Relaxed point defects in CaGd4O7 (P-1)

Each is one defect in a periodic cell, named by the atoms that it adds and removes. Nearby atoms may have rearranged, and its site needn't be the most stable one. Unless it was free, the lattice is the bulk crystal's, which may come from another functional.

One interstitial Cl atom (Ca8ClGd32O56, net moment 27 μB), relaxed in r2SCAN with the lattice free:
97
Lattice="-7.2295 9.1555 0.0823 -7.2785 -9.1803 0.0238 8.9623 -14.8033 10.787" pbc="T T T"
O -8.186 -1.105 0.068
O -0.942 -1.098 0.079
O -6.324 1.033 0.054
O -9.989 1.051 0.083
Ca -6.339 -6.018 0.616
Ca -6.375 3.198 0.676
Gd -9.986 3.178 0.75
Gd -2.751 2.999 0.891
O -2.783 -3.555 1.047
O -6.211 -3.422 1.039
O -10.088 -3.622 1.192
O -6.35 5.74 1.174
Gd -6.331 -9.981 1.288
Gd -2.723 -0.686 1.348
Gd -9.952 -0.832 1.431
Gd -6.367 -0.829 1.384
O -4.528 -5.888 2.023
O -8.09 -5.799 2.048
O -0.967 -5.842 2.054
O -4.6 3.307 2.093
O -2.618 1.225 2.603
Gd -4.624 -3.785 2.739
Gd -0.956 -3.692 2.768
Gd -11.887 -3.781 2.918
O -4.624 -10.659 2.973
O -6.412 -8.467 2.951
O -2.721 -8.424 3.042
O -8.239 -1.574 3.009
O -4.472 -1.441 2.973
Gd -8.252 -3.828 3.102
O -1.11 -1.398 3.238
O -6.381 0.679 3.19
Ca -4.583 -7.406 3.686
Gd -0.936 -7.394 3.717
Gd -8.065 -7.295 3.696
Ca -4.504 1.772 3.699
O -2.796 -3.64 4.141
O -2.898 -12.616 4.196
O 0.812 -3.494 4.151
O -6.295 -3.434 4.193
Gd -6.332 -10.292 4.623
Gd -2.791 -10.299 4.645
Gd -2.962 -1.456 4.642
Gd -6.48 -1.155 4.726
O -8.215 -5.402 5.066
O -1.005 -9.071 5.44
O -0.974 -5.852 5.362
O 2.608 -5.853 5.36
O -4.617 -5.848 5.424
O -4.529 -9.131 5.485
O -6.912 -8.274 5.739
Cl -2.255 0.887 5.681
O 2.48 -9.462 5.765
Gd 0.824 -13.724 6.139
Gd -2.839 -13.742 6.182
Gd -2.783 -4.673 6.216
Gd 0.809 -4.607 6.174
O 0.7 -11.469 6.649
O -6.506 -11.354 6.661
O -2.853 -11.405 6.679
O -2.713 -2.304 6.671
Gd -4.734 -7.521 7.092
Gd 2.662 -7.512 7.095
Ca -1.003 -7.506 7.157
Ca -0.898 -16.459 7.545
O -2.907 -15.568 7.846
O 0.951 -15.405 7.821
Gd 2.608 -11.034 7.781
O -2.903 -6.526 7.807
O 0.883 -6.5 7.784
O -4.683 -13.364 7.874
O -1.071 -13.449 7.871
O 2.698 -13.258 7.853
O -0.975 -4.287 7.869
Gd -1.041 -11.152 8.027
Gd -4.693 -11.144 7.999
Gd 6.282 -11.193 8.078
O -4.654 -9.016 8.819
O -1.049 -9.035 8.804
O 2.691 -9.012 8.816
O -1.035 -18.213 8.873
Gd 4.367 -14.062 9.392
Gd -2.836 -14.05 9.494
Gd 0.829 -13.962 9.526
Gd 0.839 -4.932 9.462
O 0.777 -20.639 9.687
O 0.696 -11.431 9.771
O -2.778 -11.35 9.792
O 4.532 -11.346 9.789
Gd 4.399 -17.989 10.044
Ca 0.798 -8.864 10.138
Gd 4.486 -8.966 10.201
Ca 0.811 -18.138 10.283
O 6.217 -13.765 10.643
O -2.783 -15.968 10.841
O 4.432 -15.899 10.809
O -4.623 -13.818 10.807
